Relaxed structures: In0.125Ga0.875As0.1875Sb0.8125/Al0.5Ga0.5As0.25Sb0.75 on GaSb(001)

Each layer is strained to the substrate's lattice, and an alloy is one quasirandom cell.

A superlattice of the two layers (Al10As10Ga34In4Sb38), relaxed in r2SCAN:
96
Lattice="8.6394 0 0 0 8.6394 0 0 0 35.9332" pbc="T T T"
In 8.612 0.013 0.72
Ga 8.607 4.287 0.723
Ga 4.357 0.115 0.782
Ga 4.353 4.202 0.773
Sb 2.128 4.214 2.224
Sb 2.22 0.115 2.31
Sb 6.514 4.304 2.333
Sb 6.434 0.016 2.416
Ga 2.054 2.185 3.897
Ga 6.583 2.18 3.91
In 2.096 6.463 3.864
Ga 6.541 6.462 3.898
As 0 2.165 5.327
Sb 4.316 2.178 5.316
Sb 4.399 6.474 5.441
As 8.553 6.481 5.354
Ga 8.621 0.006 6.694
Ga 8.621 4.32 6.689
Ga 4.329 0.052 6.874
Ga 4.328 4.278 6.869
Sb 2.111 0.02 8.303
Sb 6.524 0.034 8.327
Sb 2.124 4.311 8.277
Sb 6.51 4.296 8.299
Ga 2.162 6.469 9.787
Ga 6.478 6.468 9.789
Ga 2.067 2.184 9.854
Ga 6.578 2.184 9.863
As 8.634 2.253 11.23
Sb 4.336 2.161 11.326
Sb 0.001 6.393 11.266
Sb 4.32 6.481 11.35
In 8.626 0.112 12.741
Ga 8.631 4.205 12.736
Ga 4.346 0.016 12.89
Ga 4.339 4.304 12.883
Sb 2.109 4.218 14.306
Sb 2.197 0.1 14.392
Sb 6.543 4.301 14.371
Sb 6.46 0.007 14.466
Ga 6.598 6.45 15.943
Ga 2.074 2.181 15.97
Ga 6.563 2.181 15.955
In 2.028 6.457 15.954
Sb 4.326 2.179 17.402
As 8.628 2.159 17.364
Sb 4.41 6.462 17.425
As 8.527 6.47 17.496
Al 8.601 0.037 18.753
Ga 8.608 4.268 18.774
Ga 4.353 0.005 18.9
Ga 4.331 4.317 18.917
Sb 2.135 0.018 20.314
Sb 2.124 4.303 20.329
Sb 6.499 0.036 20.42
Sb 6.496 4.281 20.383
Ga 2.12 6.483 21.799
Al 2.235 2.157 21.907
Ga 6.513 6.453 21.866
Ga 6.407 2.186 21.979
As 4.291 2.192 23.335
Sb 4.291 6.463 23.296
Sb 0.02 2.179 23.416
Sb 0.027 6.455 23.405
Al 4.307 0.106 24.703
Ga 4.239 4.249 24.792
Al 0.005 8.637 24.9
Al 0.13 4.315 24.985
Sb 2.224 0.008 26.334
Sb 6.412 0.007 26.324
As 2.245 4.3 26.326
Sb 6.429 4.303 26.313
Al 2.288 6.367 27.744
Al 2.28 2.262 27.769
Ga 6.35 6.464 27.822
Al 6.353 2.163 27.867
Sb 0.022 2.189 29.222
As 4.29 2.17 29.222
Sb 0.01 6.446 29.219
As 4.295 6.463 29.203
Ga 4.314 4.328 30.537
Ga 4.285 8.625 30.552
Al 0.026 0.009 30.731
Ga 0.001 4.308 30.779
Sb 6.408 0.006 32.147
Sb 2.227 0.007 32.215
Sb 2.249 4.301 32.174
Sb 6.389 4.312 32.152
Ga 6.312 2.167 33.693
Ga 2.233 6.453 33.679
Ga 6.406 6.47 33.655
Al 2.333 2.172 33.774
Sb 8.604 2.24 35.032
Sb 8.632 6.386 35.073
As 4.358 2.156 35.247
Sb 4.329 6.48 35.287
